Relaxed crystal structures

Sc4Co2Cd2In3 (P2/m), relaxed in r2SCAN:
{"group": "P2/m", "cell": {"a": 7.383, "b": 3.309, "c": 9.183, "beta": 94.95}, "sites": [["Sc", "2m", 0.2897, 0, 0.5642], ["Sc", "2m", 0.3162, 0, 0.1695], ["Co", "2n", 0.4305, 0.5, 0.3753], ["Cd", "2n", 0.3445, 0.5, 0.8624], ["In", "1b", 0, 0.5, 0], ["In", "2n", 0.0437, 0.5, 0.3334]]}

ScCo2In (Pmma), relaxed in r2SCAN:
{"group": "Pmma", "cell": {"a": 4.817, "b": 3.943, "c": 6.977}, "sites": [["Sc", "2e", 0.25, 0, 0.2822], ["Co", "2b", 0, 0.5, 0], ["Co", "2e", 0.25, 0, 0.9117], ["In", "2f", 0.25, 0.5, 0.6364]]}

ScCo4In (F-43m), relaxed in r2SCAN:
{"group": "F-43m", "cell": {"a": 6.929}, "sites": [["Sc", "4a", 0, 0, 0], ["In", "4c", 0.25, 0.25, 0.25], ["Co", "16e", 0.6258, 0.6258, 0.6258]]}

ScCo4Cd (F-43m), relaxed in r2SCAN:
{"group": "F-43m", "cell": {"a": 6.893}, "sites": [["Sc", "4a", 0, 0, 0], ["Cd", "4c", 0.25, 0.25, 0.25], ["Co", "16e", 0.6258, 0.6258, 0.6258]]}

Co2CdIn5 (Cccm), relaxed in r2SCAN:
{"group": "Cccm", "cell": {"a": 9.15, "b": 9.181, "c": 8.04}, "sites": [["Co", "8l", 0.0046, 0.6256, 0], ["Cd", "4e", 0.25, 0.25, 0], ["In", "4f", 0.25, 0.75, 0], ["In", "8g", 0.3338, 0, 0.25], ["In", "8h", 0, 0.1629, 0.25]]}

Co5In11 (P2/m), relaxed in r2SCAN:
{"group": "P2/m", "cell": {"a": 6.715, "b": 7.029, "c": 6.75, "beta": 90.49}, "sites": [["Co", "1a", 0, 0, 0], ["Co", "2m", 0.3516, 0, 0.1513], ["Co", "2n", 0.1517, 0.5, 0.6464], ["In", "1b", 0, 0.5, 0], ["In", "1g", 0.5, 0, 0.5], ["In", "1h", 0.5, 0.5, 0.5], ["In", "4o", 0.143, 0.2479, 0.3325], ["In", "4o", 0.3236, 0.2287, 0.8475]]}

Co5CdIn10 (P2/m), relaxed in r2SCAN:
{"group": "P2/m", "cell": {"a": 6.706, "b": 6.931, "c": 6.797, "beta": 91.11}, "sites": [["Co", "1a", 0, 0, 0], ["Co", "2m", 0.3531, 0, 0.1502], ["Co", "2n", 0.1536, 0.5, 0.6371], ["Cd", "1b", 0, 0.5, 0], ["In", "1g", 0.5, 0, 0.5], ["In", "1h", 0.5, 0.5, 0.5], ["In", "4o", 0.1397, 0.2501, 0.3265], ["In", "4o", 0.3215, 0.2322, 0.8483]]}

Co5CdIn10 (Pm), relaxed in r2SCAN:
{"group": "Pm", "cell": {"a": 7.007, "b": 6.798, "c": 6.812, "beta": 87.75}, "sites": [["Co", "1a", 0.865, 0, 0.375], ["Co", "1a", 0.4176, 0, 0.1269], ["Co", "1a", 0.6248, 0, 0.845], ["Co", "1b", 0.1742, 0.5, 0.6349], ["Co", "1b", 0.8663, 0.5, 0.3568], ["Cd", "1b", 0.0305, 0.5, 0.0002], ["In", "1a", 0.504, 0, 0.491], ["In", "1b", 0.5194, 0.5, 0.4995], ["In", "2c", 0.169, 0.2433, 0.3262], ["In", "2c", 0.8783, 0.2504, 0.6751], ["In", "2c", 0.3281, 0.2392, 0.8479], ["In", "2c", 0.7026, 0.2526, 0.1252]]}
